Relaxed structures from a DFT study of the gas-phase ligand exchange CoCp(CO)2 + AlH3 → CoH(CO)2 + AlH2Cp

They can include metastable forms and fragments. Learned potentials proposed many of the starting structures.

A free molecule (7 C, 1 Co, 5 H and 2 O atoms, singlet), relaxed in ωB97X-D3(BJ):
15
pbc="F F F"
Co 0.692 -0.01 -0.159
C -0.788 -0.749 1.14
H -0.617 -1.452 1.954
C -1.058 -1.1 -0.235
H -1.142 -2.117 -0.62
C -1.244 0.092 -0.986
H -1.476 0.161 -2.047
C -0.993 1.177 -0.101
H -1.018 2.234 -0.366
C -0.751 0.655 1.222
H -0.545 1.248 2.113
C 1.894 1.248 -0.347
O 2.662 2.087 -0.466
C 1.83 -1.305 -0.455
O 2.555 -2.17 -0.646

A free molecule (2 C, 1 Co, 1 H and 2 O atoms, triplet), relaxed in ωB97X-D3(BJ):
6
pbc="F F F"
Co 0.064 0.347 -0.685
C -1.294 -0.944 -0.468
O -2.11 -1.722 -0.332
C 0.919 0.381 1.016
O 1.526 0.515 1.965
H 0.895 1.424 -1.495

A free molecule (2 C, 1 Co, 1 H and 2 O atoms, singlet), relaxed in ωB97X-D3(BJ):
6
pbc="F F F"
Co -0.152 -0.213 0.421
C -1.354 -1.015 -0.661
O -2.023 -1.415 -1.491
C 1.176 0.765 1.154
O 2.047 1.446 1.429
H 0.306 0.433 -0.851

The reactants' complex (1 Al, 7 C, 1 Co, 8 H and 2 O atoms, singlet), relaxed in ωB97X-D3(BJ):
19
pbc="F F F"
Co 0.458 -0.086 0.334
C -0.78 -1.251 1.564
H -0.452 -2.102 2.16
C -1.186 -1.298 0.18
H -1.235 -2.192 -0.441
C -1.544 0.016 -0.235
H -1.926 0.305 -1.212
C -1.268 0.885 0.858
H -1.391 1.968 0.85
C -0.83 0.093 1.981
H -0.548 0.478 2.961
C 1.573 1.27 0.532
O 2.267 2.155 0.709
C 1.67 -1.236 -0.24
O 2.428 -2.015 -0.576
Al 0.668 0.689 -2.153
H -0.034 -0.542 -2.897
H 2.261 0.789 -2.283
H -0.132 2.074 -2.092

An intermediate (1 Al, 7 C, 1 Co, 8 H and 2 O atoms, singlet), relaxed in ωB97X-D3(BJ):
19
pbc="F F F"
Co 0.877 0.993 -0.211
C -0.927 -1.518 -0.159
H -0.851 -2.574 -0.442
C -1.772 -0.996 0.878
H -2.134 -1.568 1.734
C -1.955 0.363 0.666
H -2.499 1.048 1.316
C -1.298 0.727 -0.553
H -1.436 1.679 -1.071
C -0.662 -0.424 -1.074
H -0.252 -0.553 -2.078
C 2.422 1.559 0.415
O 3.416 1.896 0.857
C 1.115 1.824 -1.784
O 1.288 2.32 -2.792
Al 0.924 -1.356 0.849
H 2.137 -1.818 -0.078
H 0.767 0.334 1.2
H 0.84 -1.935 2.326
